Relaxed structures: InIr on amorphous Al2O3

The learned potential PET-MAD made the oxide and the electrode by melting and quenching. DFT then relaxed the atoms toward forces of 0.1 eV/Å.

A periodic stack of oxide and electrode (Al58In30Ir30O87), relaxed in r2SCAN:
205
Lattice="10.5 0 0 0 10.5 0 0 0 26.9856" pbc="T T T"
O 7.719 8.382 0.126
Al 10.081 3.303 0.378
O 2.082 5.913 0.489
O 7.113 5.653 0.679
Al 0.431 6.331 0.671
O 1.364 3.181 1.011
O 4.465 1.703 1.145
O 4.293 4.581 1.15
O 9.266 1.873 1.174
O 6.719 3.173 1.33
O 10.031 4.9 1.323
O 6.862 0.19 1.441
O 2.624 9.559 1.351
Al 10.133 0.327 1.544
Al 5.078 10.399 1.458
Al 7.599 1.727 1.744
Al 7.433 8.988 1.787
Al 5.051 3.157 1.945
Al 2.991 5.525 1.907
O 0.437 7.65 1.918
O 5.647 8.619 1.931
O 1.035 1.018 2.269
Al 7.149 5.871 2.437
Al 1.979 8.324 2.423
O 9.14 9.586 2.379
O 3.249 7.147 2.663
O 7.938 7.444 2.686
Al 1.51 2.854 2.763
Al 2.58 0.336 2.88
O 4.361 0.055 3.128
Al 9.743 4.683 3.068
Al 4.892 7.629 3.175
Al 9.595 7.866 3.183
O 2.31 4.627 3.285
O 8.019 4.561 3.256
O 5.63 6.023 3.321
O 7.65 1.82 3.463
O 5.478 3.378 3.644
O 2.704 1.957 3.693
O 0.026 3.243 3.707
O 10.041 6.177 3.808
O 1.744 9.464 3.782
Al 7.265 3.373 4.362
Al 5.024 4.747 4.73
O 4.945 8.54 4.681
Al 5.043 10.32 4.769
Al 8.111 0.924 4.912
O 10.01 8.301 4.899
O 9.882 0.572 4.963
Al 2.515 5.168 5.107
Al 0.539 9.694 5.142
O 6.658 0.133 5.313
Al 10.266 2.335 5.269
O 4.024 6.157 5.334
Al 2.937 2.181 5.43
O 3.609 3.795 5.533
Al 10.209 6.575 5.539
O 8.515 2.617 5.569
O 6.544 4.513 5.6
O 3.771 0.622 5.795
O 1.239 5.907 5.914
O 1.301 2.413 6.077
Al 4.769 7.558 6.143
O 8.899 6.055 6.501
O 1.374 9.743 6.621
Al 7.275 5.617 6.759
O 6.347 7.134 6.784
O 3.973 8.623 7.243
Al 2.993 10.121 7.169
In 7.548 8.185 8.322
In 1.215 2.488 8.566
In 5.47 1.297 8.824
In 8.944 2.204 8.953
In 0.654 9.794 9.12
In 6.687 4.888 9.329
Ir 2.954 0.666 9.392
In 4.55 8.856 9.427
In 2.554 6.001 9.571
In 9.673 5.79 10.063
Ir 6.952 9.997 10.2
Ir 9.235 8.455 10.31
Ir 6.98 2.554 10.7
In 3.618 2.959 10.694
Ir 1.168 4.105 10.783
Ir 6.637 7.386 10.867
Ir 9.068 0.532 11.13
Ir 3.912 7.268 11.435
Ir 1.138 1.349 11.52
Ir 5.026 0.82 11.638
Ir 1.001 7.209 11.553
Ir 9.47 3.101 11.714
In 2.69 9.652 11.692
Ir 7.605 4.955 11.818
Ir 0.046 9.414 12.448
Ir 3.251 4.882 12.521
Ir 8.668 7.487 12.639
Ir 5.532 3.505 12.717
Ir 5.569 6.043 12.917
In 5.605 9.017 12.851
In 10.202 5.409 13.133
In 7.236 1.159 13.155
Ir 1.198 3.265 13.309
In 3.386 1.666 13.543
Ir 9.909 1.242 13.585
In 2.423 7.136 13.834
Ir 8.757 9.393 14.415
Ir 6.909 7.561 14.676
In 1.12 9.784 14.929
Ir 5.644 2.276 15.103
In 3.024 4.438 15.294
In 6.459 4.822 15.271
In 8.589 2.913 15.352
In 9.461 6.966 15.534
Ir 1.286 2.049 15.604
Ir 0.346 4.591 15.637
Ir 4.517 6.786 15.559
In 6.966 0.091 16.155
Ir 3.582 1.278 16.223
Ir 9.666 0.52 16.329
Ir 1.684 7.521 16.372
In 3.773 9.222 16.552
In 6.832 6.97 17.356
Ir 8.664 4.803 17.469
In 10.266 2.64 17.82
In 0.104 9.137 17.873
In 3.745 6.464 18.031
In 0.497 5.9 18.074
In 3.952 2.596 18.432
In 6.433 3.937 18.535
O 2.612 3.689 19.916
O 3.954 8.401 19.91
Al 8.816 4.399 20.186
Al 2.793 5.448 20.239
O 6.919 10.013 20.371
O 7.064 4.788 20.534
O 9.61 8.354 20.49
O 8.253 2.449 20.554
Al 5.416 9.029 20.582
O 6.482 7.555 20.705
O 10.464 3.6 20.798
O 1.778 6.869 20.847
Al 7.965 8.6 20.926
Al 7.228 1.121 21.17
O 0.724 1.3 21.155
Al 1.687 2.929 21.199
Al 5.97 5.925 21.202
O 4.175 5.729 21.391
Al 0.089 7.228 21.398
O 9.598 5.742 21.457
Al 3.116 8.088 21.45
Al 9.662 2.012 21.578
O 5.764 1.573 21.93
O 1.991 9.314 22.044
O 4.704 9.412 22.132
O 8.687 0.555 22.153
O 2.796 1.848 22.254
Al 1.65 0.478 22.375
O 1.863 4.505 22.369
Al 0.037 4.603 22.499
O 7.834 8.515 22.706
Al 4.419 2.093 22.867
O 6.32 5.897 22.974
O 10.095 2.924 23.086
Al 3.366 5.283 23.052
O 4.629 3.816 23.219
O 3.089 7.322 23.16
O 0.299 7.486 23.23
Al 8.543 10.013 23.617
Al 6.812 7.446 23.666
Al 1.648 8.599 23.696
Al 5.288 9.996 23.683
O 7.578 3.206 23.937
Al 6.205 4.34 23.863
O 0.952 10.432 23.945
O 6.901 0.051 24.102
O 9.909 5.165 24.148
O 4.465 0.99 24.315
O 5.416 8.306 24.352
Al 9.607 6.908 24.548
Al 9.374 3.486 24.604
O 9.29 8.846 24.72
O 9.067 1.038 24.833
Al 7.388 1.605 24.76
O 3.448 5.609 24.813
Al 3.933 7.373 24.923
O 7.739 6.774 25.002
O 2.606 8.609 25.313
Al 0.257 0.738 25.417
O 5.908 4.597 25.593
O 0.383 2.679 25.745
O 3.616 3.107 26.009
O 6.4 2.082 26.083
O 1.99 0.823 26.218
Al 4.7 1.568 26.156
O 8.713 3.735 26.271
Al 4.246 4.944 26.27
O 10.168 7.124 26.296
O 4.915 6.822 26.398
Al 9.315 8.711 26.434
Al 2.047 2.562 26.501
Al 6.715 6.956 26.517
Al 2.861 9.834 26.593
O 4.562 10.279 26.67
Al 7.047 3.965 26.783
O 10.26 10.138 26.882

A periodic stack of oxide and electrode (Al58In30Ir30O87), relaxed in r2SCAN:
205
Lattice="10.5 0 0 0 10.5 0 0 0 27.8582" pbc="T T T"
Al 3.297 6.088 0.239
O 6.614 3.686 0.348
O 9.465 4.723 0.377
Al 0.703 0.701 0.545
Al 6.179 1.964 0.467
O 6.882 6.171 0.485
O 4.4 1.583 0.626
O 3.35 4.367 0.581
Al 3.955 10.33 0.816
Al 3.09 2.754 0.934
O 2.112 10.04 0.865
O 1.476 6.303 1.068
Al 1.536 8.132 1.106
Al 6.117 7.743 1.167
Al 7.871 4.902 1.267
O 10.156 8.388 1.37
O 4.499 6.889 1.498
Al 0.076 5.447 1.554
O 5.317 9.547 1.662
O 0.11 1.368 2.082
O 6.599 1.46 2.119
O 9.158 6.209 2.385
O 2.717 2.543 2.653
O 7.049 7.826 2.673
O 8.492 9.956 2.706
Al 6.69 10.193 2.71
O 0.635 4.312 2.757
O 2.358 8.123 2.757
Al 8.908 8.151 2.808
O 7.703 4.208 2.884
Al 0.965 2.604 3.084
Al 3.729 6.943 3.11
Al 6.872 2.71 3.365
Al 9.628 0.666 3.546
O 3.103 5.361 3.534
Al 3.518 3.662 3.85
Al 8.566 5.584 4.014
O 8.188 1.792 4.129
O 5.196 3.012 4.158
Al 1.507 8.599 4.222
Al 1.252 5.181 4.318
O 0.108 9.678 4.269
O 6.305 9.681 4.329
O 0.329 1.821 4.507
O 4.697 7.488 4.539
O 8.78 7.503 4.498
Al 6.578 7.726 4.51
O 6.952 5.854 4.827
O 2.057 3.678 4.948
O 1.335 6.923 4.919
O 10.009 5.015 4.952
O 2.624 9.331 5.326
Al 8.12 1.824 5.928
Al 1.382 2.274 5.97
Al 5.068 2.54 6.019
Al 3.868 8.219 5.971
O 3.422 1.815 6.066
Al 6.335 10.009 6.069
Al 10.416 10.049 6.106
O 8.852 0.268 6.174
O 6.387 1.326 6.184
O 8.245 3.534 6.338
Al 8.674 7.561 6.334
O 7.075 8.347 6.269
Al 7.029 4.893 6.376
O 1.246 0.561 6.63
O 4.686 9.65 6.608
Al 3.052 0.14 6.664
O 5.54 4.067 6.684
Al 9.802 4.574 6.737
O 10.291 8.347 6.723
Al 1.17 7.101 6.754
O 8.395 5.932 7
O 0.331 3.11 7.13
O 2.85 7.424 7.171
O 0.482 5.726 7.521
In 0.284 2.246 9.26
In 3.214 0.425 9.354
In 8.294 0.842 9.357
In 5.494 2.989 9.536
In 3.431 7.181 9.488
In 0.458 5.746 9.849
In 6.184 8.195 9.993
In 8.253 4.184 10.235
Ir 5.813 0.367 10.32
In 9.279 7.965 10.728
Ir 1.906 1.748 11.323
Ir 3.923 9.124 11.265
In 2.903 4.329 11.472
Ir 0.053 3.726 11.649
Ir 7.154 6.25 11.563
Ir 1.972 6.968 11.712
Ir 7.763 9.963 11.697
Ir 7.26 2.108 11.761
In 1.385 9.684 11.783
Ir 9.78 1.224 11.883
Ir 4.434 1.781 11.903
Ir 5.612 4.214 11.971
Ir 9.793 6.144 12.624
In 4.587 6.844 12.708
Ir 8.048 4.173 13.17
Ir 9.719 9.291 13.28
In 5.554 10.102 13.332
Ir 1.357 4.952 13.709
In 7.769 7.496 13.759
Ir 8.21 0.922 13.956
In 2.448 1.979 13.976
Ir 5.951 2.563 14.044
Ir 3.944 4.362 14.099
Ir 10.312 2.794 14.162
In 1.069 7.663 14.227
Ir 5.524 7.958 15.09
In 6.309 5.091 15.231
In 0.251 0.246 15.252
In 9.684 5.278 15.491
Ir 8.176 9.425 15.579
Ir 8.119 2.985 15.658
In 3.213 6.511 15.659
In 3.899 10.254 15.807
Ir 4.216 2.506 15.99
Ir 1.925 3.943 16.021
Ir 6.402 0.873 16.055
Ir 7.807 6.946 16.509
Ir 1.865 8.868 16.607
In 10.324 2.737 17.192
In 9.928 8.147 17.375
Ir 5.369 6.523 17.492
Ir 4.009 4.484 17.57
In 6.198 9.084 17.554
In 8.422 0.663 17.82
In 6.329 3.068 17.81
Ir 0.499 0.117 18.002
In 2.557 1.81 17.964
In 3.268 7.762 18.55
In 1.632 5.103 18.701
In 7.576 5.775 18.942
Al 0.188 0.587 20.463
O 3.799 8.332 20.649
O 0.691 2.195 20.933
O 6.925 7.187 20.879
O 0.93 9.418 20.99
O 2.189 5.079 21.161
Al 5.244 7.506 21.322
O 6.276 2.946 21.444
O 9.925 7.029 21.646
Al 2.453 8.914 21.637
O 4.843 5.748 21.714
O 9.487 0.138 21.767
Al 0.907 6.046 21.795
Al 8.165 6.823 22.044
Al 6.095 4.53 22.061
Al 9.993 8.946 22.135
Al 3.435 4.758 22.383
Al 0.977 2.9 22.458
O 1.994 7.375 22.459
O 5.478 8.717 22.669
O 7.285 0.419 22.756
Al 6.393 1.896 22.826
O 2.699 3.136 22.855
O 7.513 5.339 22.89
O 0.422 4.676 22.998
O 8.355 8.306 23.01
O 2.819 10.054 22.991
Al 8.963 1.036 23.344
Al 7.034 9.354 23.447
O 5.024 3.889 23.483
O 4.913 1.119 23.621
O 0.25 1.625 23.579
O 0.303 9.258 23.689
O 7.84 2.656 23.761
Al 4.48 9.759 23.766
Al 3.764 2.375 24.043
O 3.342 5.621 24.043
Al 1.399 0.194 24.106
Al 2.569 7.16 24.088
Al 7.764 4.318 24.375
Al 0.363 5.207 24.663
O 3.595 8.396 24.794
O 8.765 0.167 24.916
O 2.437 1.421 24.946
O 0.998 6.848 24.897
O 6.051 9.521 24.936
Al 4.588 4.815 25.081
O 9.199 4.92 25.244
Al 0.175 8.468 25.258
O 6.426 4.714 25.522
O 3.749 3.332 25.631
O 1.45 9.652 25.799
O 0.958 4.069 25.941
Al 2.139 2.733 26.099
Al 2.985 8.967 26.34
Al 8.637 0.933 26.441
O 9.553 7.987 26.427
Al 6.172 9.79 26.64
O 9.155 2.488 26.73
Al 9.789 4.003 26.668
O 4.507 5.813 26.682
O 4.405 9.793 27.036
O 6.887 0.878 27.095
Al 6.04 5.096 27.214
O 2.651 7.752 27.533
O 9.705 0.035 27.63
O 1.751 2.074 27.742
O 7.187 8.775 27.794
Al 9.08 8.852 27.799

A periodic stack of oxide and electrode (Al58In30Ir30O87), relaxed in r2SCAN:
205
Lattice="10.5 0 0 0 10.5 0 0 0 27.8581" pbc="T T T"
O 4.726 2.424 0.035
O 4.183 5.367 0.034
O 10.335 7.403 0.047
Al 5.965 8.787 0.05
O 6.195 10.481 0.059
O 6.976 4.041 0.254
Al 5.282 4.052 0.469
O 7.658 8.211 0.533
O 0.583 1.752 0.62
Al 0.795 3.54 0.879
Al 5.867 1.336 1.008
O 4.621 8.549 1.118
O 0.675 9.6 1.115
Al 2.755 5.428 1.178
Al 8.055 3.572 1.514
O 7.533 1.811 1.76
O 2.36 3.739 1.794
O 9.803 4.007 1.798
O 1.528 6.576 1.778
Al 0.36 7.904 1.794
Al 0.935 0.61 1.978
Al 7.753 7.831 2.25
O 4.982 3.999 2.261
O 4.872 1.362 2.514
O 9.299 7.048 2.563
Al 4.66 7.786 2.639
Al 3.547 2.772 2.716
O 6.257 6.966 2.654
O 2.442 1.009 2.787
O 7.677 4.711 2.832
O 3.664 6.326 2.791
Al 8.225 0.628 2.896
O 10.014 0.618 3.027
Al 5.991 5.223 3.085
O 7.658 9.404 3.156
Al 9.402 5.299 3.275
Al 3.914 0.204 3.443
Al 2.002 6.57 3.538
O 1.109 8.187 3.635
O 4.399 9.033 3.948
O 0.546 5.518 4.047
O 3.087 3.248 4.432
O 8.15 1.225 4.553
Al 10.029 0.755 4.83
O 5.734 5.349 4.793
Al 7.744 9.06 4.996
O 4.001 0.842 5.081
O 0.103 2.409 5.057
O 8.741 4.827 5.143
Al 0.456 8.762 5.179
O 2.619 6.188 5.275
O 9.392 9.606 5.293
O 7.75 7.392 5.387
O 1.158 10.397 5.464
Al 1.637 3.121 5.552
Al 7.266 5.755 5.703
Al 4.138 2.616 5.806
Al 0.911 5.904 5.783
Al 4.308 5.849 5.85
Al 4.846 9.106 5.894
O 6.497 10.037 5.864
Al 9.506 3.493 6.025
Al 7.215 1.359 6.051
Al 2.666 0.398 6.215
O 5.85 2.438 6.242
O 0.294 7.443 6.329
O 4.984 7.408 6.34
O 0.65 4.319 6.496
O 2.55 2.099 6.677
O 4.242 4.263 6.713
O 8.504 2.337 6.865
O 3.557 9.658 7.009
O 6.765 5.204 7.296
Al 5.824 3.716 7.618
In 9.124 7.743 7.936
In 5.761 6.992 8.685
In 6.137 0.164 9.291
In 2.819 9.113 9.427
In 8.287 3.511 9.528
In 1.101 5.961 9.456
In 3.64 3.988 9.635
Ir 5.826 2.661 9.913
Ir 7.611 8.522 9.946
Ir 9.066 6.053 9.982
Ir 3.521 6.632 10.055
In 9.322 0.13 11.029
Ir 3.947 0.654 11.264
In 1.441 2.192 11.497
In 4.995 8.64 11.526
Ir 10.094 4.334 11.56
In 10.15 7.937 11.614
Ir 1.503 9.972 11.663
Ir 2.183 4.811 11.804
Ir 7.297 6.604 11.757
Ir 6.995 3.895 11.915
Ir 4.917 5.718 12.008
Ir 4.476 3.149 12.26
In 6.488 1.196 12.387
Ir 2.571 7.447 12.481
Ir 7.498 9.052 12.602
Ir 9.086 2.195 12.76
Ir 0.552 6.108 13.445
Ir 8.611 5.134 13.634
Ir 3.271 9.947 13.636
Ir 0.599 0.817 13.803
Ir 0.452 3.583 14.139
In 5.787 7.236 14.08
Ir 0.924 8.742 14.079
In 3.16 5.096 14.243
In 2.907 2.091 14.315
Ir 5.967 4.429 14.281
Ir 5.754 9.913 14.442
In 8.585 0.16 14.627
In 8.91 7.665 14.591
In 8.378 3.109 15.321
In 5.699 2.198 15.609
In 3.09 8.21 15.802
Ir 10.108 5.436 15.981
Ir 7.357 5.872 15.999
Ir 4.622 6.031 16.216
Ir 3.981 0.324 16.273
In 1.244 0.083 16.406
Ir 0.409 7.86 16.511
Ir 6.993 0.085 16.85
In 0.429 3.026 17.05
In 6.097 8.096 17.017
In 2.146 5.655 17.191
In 9.087 9.243 17.706
Ir 8.313 4.369 17.834
In 3.18 2.559 17.866
In 5.645 4.513 18.146
In 8.398 1.808 18.35
In 5.09 0.272 18.653
In 9.819 6.421 18.779
Al 7.85 3.905 20.349
O 8.977 2.599 20.534
O 3.856 7.687 20.639
O 2.122 5.054 20.721
O 5.425 10.35 20.734
Al 2.522 6.683 21.098
O 1.01 7.614 21.124
O 6.243 2.774 21.242
O 1.019 2.228 21.383
Al 4.315 9.126 21.464
O 2.745 10.112 21.468
O 3.41 2.634 21.646
O 7.978 5.243 21.64
Al 9.256 6.647 21.567
O 10.416 10.386 21.634
Al 6.432 1.004 21.672
Al 1.909 3.717 21.732
Al 1.211 9.211 21.735
Al 9.807 1.683 21.776
O 8.495 8.15 21.916
O 8.101 0.659 21.973
Al 2.361 1.233 22.031
Al 4.863 3.46 22.143
O 5.117 5.227 22.318
Al 8.934 9.697 22.438
O 2.754 6.614 22.935
Al 6.8 5.16 22.976
O 4.794 8.586 23.111
O 10.091 6.309 23.171
O 5.701 0.761 23.256
Al 4.521 6.712 23.402
O 9.93 2.422 23.468
O 1.152 8.817 23.477
O 1.869 3.844 23.57
Al 1.192 7.066 23.639
O 1.803 0.94 23.69
O 7.096 3.601 23.776
O 4.644 3.216 23.927
O 6.394 6.56 23.992
O 9.375 10.013 24.147
Al 5.97 2.091 24.473
Al 1.094 2.4 24.517
Al 8.622 3.026 24.5
Al 5.133 9.935 24.508
Al 0.653 10.211 24.535
Al 3.298 4.079 24.665
Al 9.631 5.997 24.899
O 3.97 5.74 25.048
O 6.838 9.386 25.1
O 7.651 1.665 25.209
O 9.277 4.394 25.32
O 0.791 6.5 25.326
Al 6.901 7.613 25.275
Al 8.246 0.016 25.433
O 4.896 1.046 25.508
O 4.052 8.98 25.557
O 0.313 1.28 25.685
O 8.584 7.271 25.738
O 2.639 2.867 25.789
O 1.069 9.383 26.069
Al 3.664 1.627 26.617
Al 4.198 6.641 26.582
Al 2.73 9.187 26.624
O 5.808 7.406 26.679
O 9.167 10.019 26.89
Al 1.114 6.54 27.055
O 2.676 7.415 27.139
Al 0.553 0.299 27.184
Al 9.016 8.284 27.211
O 2.649 0.35 27.295
O 1.379 4.919 27.718

A periodic stack of oxide and electrode (Al58In30Ir30O87), relaxed in r2SCAN:
205
Lattice="10.5 0 0 0 10.5 0 0 0 28.4108" pbc="T T T"
O 7.566 9.575 0.059
Al 3.324 1.302 0.189
O 4.209 2.862 0.211
Al 8.903 5.258 0.418
O 5.322 7.565 0.383
Al 1.702 5.458 0.468
O 4.645 10.466 0.48
O 8.296 3.55 0.65
Al 4.031 8.816 0.611
Al 5.869 3.237 0.726
Al 9.383 9.555 0.787
O 0.049 4.988 0.935
O 0.785 9.563 0.898
Al 6.35 10.497 0.917
O 9.45 0.806 0.967
O 6.721 1.705 0.955
O 7.864 6.403 1.036
O 1.86 7.099 1.096
Al 0.831 0.817 1.457
O 5.456 4.832 1.613
Al 6.288 6.536 1.598
Al 8.479 2.071 1.714
O 2.668 1.283 1.986
O 2.224 4.521 1.993
O 3.533 8.87 2.309
O 0.028 2.422 2.443
O 8.977 8.895 2.36
Al 0.511 4.133 2.49
Al 3.893 4.718 2.541
O 6.28 9.765 2.562
Al 2.492 7.486 2.712
O 3.826 6.354 3.203
O 6.523 7.255 3.25
O 0.56 0.033 3.253
O 7.752 2.006 3.282
Al 3.292 1.901 3.497
Al 7.573 8.847 3.52
Al 10.346 8.94 3.516
Al 4.693 9.609 3.476
O 4.209 3.446 3.704
O 1.146 7.729 3.827
O 4.683 0.842 3.885
O 10.248 4.594 3.932
Al 0.341 1.573 4.027
Al 6.472 1.31 4.215
Al 5.147 6.911 4.37
O 1.867 2.387 4.5
O 9.015 8.563 4.687
O 4.649 8.492 4.77
O 7.236 10.338 4.895
O 5.497 5.423 5.29
O 9.944 1.091 5.425
Al 4.837 3.738 5.432
O 6.141 2.503 5.511
O 1.931 5.491 5.494
Al 9.843 4.761 5.591
Al 1.157 7.034 5.579
Al 1.987 3.779 5.811
Al 8.551 0.133 6.026
O 8.191 4.373 6.07
O 10.012 6.453 6.089
Al 8.853 7.779 6.284
O 3.525 3.431 6.465
O 0.323 3.483 6.524
Al 6.835 5.514 6.518
O 7.298 7.132 6.535
O 1.23 8.471 6.513
Al 7.282 2.995 6.777
Al 10.218 1.884 7.05
O 9.141 9.354 7.121
O 8.358 1.656 7.155
O 6.231 4.205 7.575
Al 0.424 9.388 7.738
O 0.66 0.668 7.846
In 4.74 4.485 9.341
In 1.984 6.312 9.599
In 8.641 10.198 9.996
Ir 0.446 8.474 10.063
In 4.983 10.441 10.066
In 1.167 0.591 10.224
In 1.556 3.503 10.359
Ir 4.485 6.966 10.543
Ir 4.159 2.314 10.841
In 6.816 3.01 10.822
In 9.212 4.781 10.828
Ir 2.776 8.728 10.845
Ir 8.914 7.42 10.891
Ir 6.608 8.537 10.943
Ir 9.524 2.129 10.997
Ir 6.7 5.897 11.118
Ir 3.246 0.247 12.335
In 4.016 5.389 12.66
Ir 0.533 4.213 12.802
In 7.654 10.099 12.781
Ir 2.681 2.795 12.931
Ir 10.052 6.543 12.969
In 4.802 8.591 13.113
Ir 8.059 2.301 13.19
In 1.437 8.524 13.226
In 5.303 2.063 13.347
Ir 6.64 4.604 13.329
Ir 7.548 7.171 13.298
In 0.271 1.495 13.381
Ir 9.438 8.708 14.48
Ir 2.103 4.702 14.674
In 9.095 4.476 14.764
Ir 3.077 6.99 14.852
In 2.989 0.584 14.977
Ir 5.717 6.622 15.028
Ir 8.47 0.659 15.109
Ir 6.881 9.042 15.215
Ir 6.852 2.754 15.494
Ir 0.486 6.665 15.479
In 4.493 4.146 15.589
Ir 0.432 10.457 15.602
Ir 8.262 6.844 15.923
Ir 4.438 8.741 16.063
Ir 1.885 8.589 16.538
In 5.764 0.615 16.625
Ir 0.708 4.465 16.809
In 9.955 2.144 16.881
Ir 6.647 4.962 16.927
In 9.63 8.591 17.324
In 2.48 2.715 17.514
Ir 3.333 0.261 17.661
In 6.371 7.628 17.736
In 9.046 5.263 18.036
In 7.315 2.642 18.231
In 1.838 6.352 18.173
In 0.942 0.018 18.717
In 3.774 8.344 18.804
In 5.197 4.949 19.108
In 8.523 0.163 19.2
In 4.089 0.589 20.21
O 8.84 5.672 20.226
O 10.455 2.815 21.228
Al 9.588 4.358 21.166
O 0.058 8.278 21.162
Al 9.532 6.923 21.275
O 3.035 3.716 21.403
O 8.639 0.397 21.527
Al 1.707 2.686 21.898
O 0.117 5.565 21.928
O 1.787 0.951 21.953
Al 4.326 4.723 22.019
O 5.987 5.64 21.975
Al 9.15 1.945 22.129
O 8.217 3.572 22.101
O 8.123 7.768 22.176
Al 0.901 8.523 22.65
Al 8.583 9.497 22.6
O 2.594 8.96 22.669
O 3.317 6.052 22.776
Al 6.9 4.412 22.926
Al 6.677 6.995 22.909
Al 3.073 0.301 22.96
Al 1.579 5.463 23.066
O 5.404 3.563 23.258
O 1.308 3.664 23.362
Al 3.608 7.741 23.542
O 5.419 8.049 23.509
O 10.132 9.444 23.531
O 1.008 7.06 23.722
O 7.373 9.957 23.817
O 9.203 1.821 23.895
O 3.256 1.935 23.853
O 7.386 5.743 24.082
O 4.009 10.078 24.349
Al 4.853 2.357 24.502
Al 5.734 9.687 24.518
Al 2.343 3.297 24.815
Al 7.937 0.943 24.999
O 6.146 1.236 24.972
Al 9.921 3.067 25.048
O 9.843 4.876 24.989
O 2.049 5.196 25.084
Al 0.501 6.278 25.316
O 3.163 7.764 25.263
Al 10.104 9.194 25.275
O 9.594 7.448 25.407
Al 8.39 6.09 25.577
O 0.987 2.414 25.673
O 3.957 3.368 25.69
O 1.026 9.868 26.036
O 8.686 10.05 25.962
O 8.526 2.44 26.1
Al 3.481 9.454 26.075
O 5.323 9.021 26.217
Al 2.916 6.284 26.306
O 4.711 5.97 26.524
O 7.297 7.32 26.467
Al 1.492 0.975 26.637
O 3.232 0.651 26.768
O 1.212 6.771 26.947
Al 5.615 7.402 26.95
O 8.567 5.099 27.087
Al 8.206 8.709 27.079
Al 4.388 4.183 27.186
Al 7.859 3.498 27.287
O 6.16 3.795 27.454
O 2.857 4.989 27.691
O 2.932 8.64 27.682
O 9.747 8.364 27.884
Al 1.142 8.258 28.109
O 1.474 1.498 28.305
